Relaxed structures: RuAl(110) on LaScO3(010) (orthorhombic perovskite structure)

The metal film is strained to fit the substrate, and the learned potential PET-MAD placed it. DFT then relaxed the substrate's upper half and the film's two nearest planes, with the rest of the film rigid.

The substrate's slab alone (24 La, 72 O and 24 Sc atoms), relaxed in r2SCAN+rVV10:
120
Lattice="0 5.7757 0 -16.9937 0 0 0 0 35.4224" pbc="T T F"
Sc -14.254 2.979 5.5
Sc -8.589 2.979 5.5
Sc -2.924 2.979 5.5
O -15.6 1.767 5.837
O -9.936 1.767 5.837
O -4.271 1.767 5.837
O -15.212 4.508 5.894
O -9.547 4.508 5.894
O -3.883 4.508 5.894
O -13.447 2.675 7.278
O -7.783 2.675 7.278
O -2.118 2.675 7.278
La -14.298 0.259 7.429
La -8.633 0.259 7.429
La -2.969 0.259 7.429
La -16.814 3.242 7.424
La -11.15 3.242 7.424
La -5.485 3.242 7.424
O -12.034 5.476 7.501
O -6.37 5.476 7.501
O -0.705 5.476 7.501
O -15.802 1.709 8.992
O -10.138 1.709 8.992
O -4.473 1.709 8.992
O -15.335 4.567 9.017
O -9.67 4.567 9.017
O -4.006 4.567 9.017
Sc -11.384 0.015 9.402
Sc -5.719 0.015 9.402
Sc -0.055 0.015 9.402
Sc -14.127 2.889 9.463
Sc -8.463 2.889 9.463
Sc -2.798 2.889 9.463
O -13.004 1.208 9.883
O -7.339 1.208 9.883
O -1.674 1.208 9.883
O -12.503 4.072 9.923
O -6.839 4.072 9.923
O -1.174 4.072 9.923
O -14.705 3.058 11.447
O -9.04 3.058 11.447
O -3.376 3.058 11.447
O -16.444 0.185 11.461
O -10.779 0.185 11.461
O -5.114 0.185 11.461
La -11.384 2.636 11.471
La -5.719 2.636 11.471
La -0.055 2.636 11.471
La -14.114 5.53 11.47
La -8.449 5.53 11.47
La -2.785 5.53 11.47
O -13.004 1.18 13.063
O -7.339 1.18 13.063
O -1.675 1.18 13.063
O -12.487 4.068 13.063
O -6.822 4.068 13.063
O -1.158 4.068 13.063
Sc -11.329 0 13.481
Sc -5.665 0 13.481
Sc 0 0 13.481
Sc -14.161 2.888 13.481
Sc -8.497 2.888 13.481
Sc -2.832 2.888 13.481
O -15.841 1.713 13.89
O -10.176 1.713 13.89
O -4.512 1.713 13.89
O -15.315 4.601 13.873
O -9.651 4.601 13.873
O -3.986 4.601 13.873
La -14.216 0.25 15.483
La -8.552 0.25 15.483
La -2.887 0.25 15.483
O -13.614 2.701 15.498
O -7.949 2.701 15.498
O -2.284 2.701 15.498
La -16.949 3.132 15.486
La -11.284 3.132 15.486
La -5.62 3.132 15.486
O -11.872 5.603 15.512
O -6.207 5.603 15.512
O -0.543 5.603 15.512
O -15.337 4.589 17.029
O -9.672 4.589 17.029
O -4.008 4.589 17.029
O -15.836 1.677 17.072
O -10.172 1.677 17.072
O -4.507 1.677 17.072
Sc -16.959 5.772 17.495
Sc -11.295 5.772 17.495
Sc -5.63 5.772 17.495
Sc -14.218 2.871 17.555
Sc -8.553 2.871 17.555
Sc -2.889 2.871 17.555
O -12.504 4.096 17.941
O -6.839 4.096 17.941
O -1.175 4.096 17.941
O -12.97 1.177 17.966
O -7.306 1.177 17.966
O -1.641 1.177 17.966
La -11.468 2.628 19.528
La -5.803 2.628 19.528
La -0.139 2.628 19.528
O -14.869 3.187 19.455
O -9.204 3.187 19.455
O -3.539 3.187 19.455
La -13.982 5.421 19.533
La -8.317 5.421 19.533
La -2.653 5.421 19.533
O -16.28 0.211 19.678
O -10.615 0.211 19.678
O -4.951 0.211 19.677
O -12.767 1.119 21.12
O -7.102 1.119 21.12
O -1.438 1.119 21.12
O -12.381 4.155 21.062
O -6.716 4.155 21.062
O -1.052 4.155 21.062
Sc -11.421 5.683 21.456
Sc -5.756 5.683 21.456
Sc -0.091 5.683 21.456

The strained film alone (32 Al and 32 Ru atoms), relaxed in r2SCAN+rVV10:
64
Lattice="0 5.7757 0 -16.9937 0 0 0 0 35.4224" pbc="T T F"
Al -13.556 0.288 23.599
Al -9.307 0.288 23.599
Al -5.059 0.288 23.599
Al -0.81 0.288 23.599
Ru -15.68 1.732 23.614
Ru -11.431 1.732 23.614
Ru -7.183 1.732 23.614
Ru -2.934 1.732 23.614
Al -13.556 3.176 23.599
Al -9.307 3.176 23.599
Al -5.059 3.176 23.599
Al -0.81 3.176 23.599
Ru -15.68 4.62 23.614
Ru -11.431 4.62 23.614
Ru -7.183 4.62 23.614
Ru -2.934 4.62 23.614
Al -15.68 0.287 25.731
Al -11.431 0.287 25.731
Al -7.183 0.287 25.731
Al -2.934 0.287 25.731
Ru -13.555 1.731 25.725
Ru -9.307 1.731 25.725
Ru -5.059 1.731 25.725
Ru -0.81 1.731 25.725
Al -15.68 3.175 25.731
Al -11.431 3.175 25.731
Al -7.183 3.175 25.731
Al -2.934 3.175 25.731
Ru -13.555 4.619 25.725
Ru -9.307 4.619 25.725
Ru -5.059 4.619 25.725
Ru -0.81 4.619 25.725
Al -13.556 0.287 27.831
Al -9.307 0.287 27.831
Al -5.059 0.287 27.831
Al -0.81 0.287 27.831
Ru -15.68 1.731 27.832
Ru -11.431 1.731 27.832
Ru -7.183 1.731 27.832
Ru -2.935 1.731 27.832
Al -13.556 3.175 27.831
Al -9.307 3.175 27.831
Al -5.059 3.175 27.831
Al -0.81 3.175 27.831
Ru -15.68 4.619 27.832
Ru -11.431 4.619 27.832
Ru -7.183 4.619 27.832
Ru -2.935 4.619 27.832
Al -15.68 0.287 29.937
Al -11.431 0.287 29.937
Al -7.183 0.287 29.937
Al -2.935 0.287 29.937
Ru -13.556 1.731 29.937
Ru -9.307 1.731 29.937
Ru -5.059 1.731 29.937
Ru -0.81 1.731 29.937
Al -15.68 3.175 29.937
Al -11.431 3.175 29.937
Al -7.183 3.175 29.937
Al -2.935 3.175 29.937
Ru -13.556 4.619 29.937
Ru -9.307 4.619 29.937
Ru -5.059 4.619 29.937
Ru -0.81 4.619 29.937
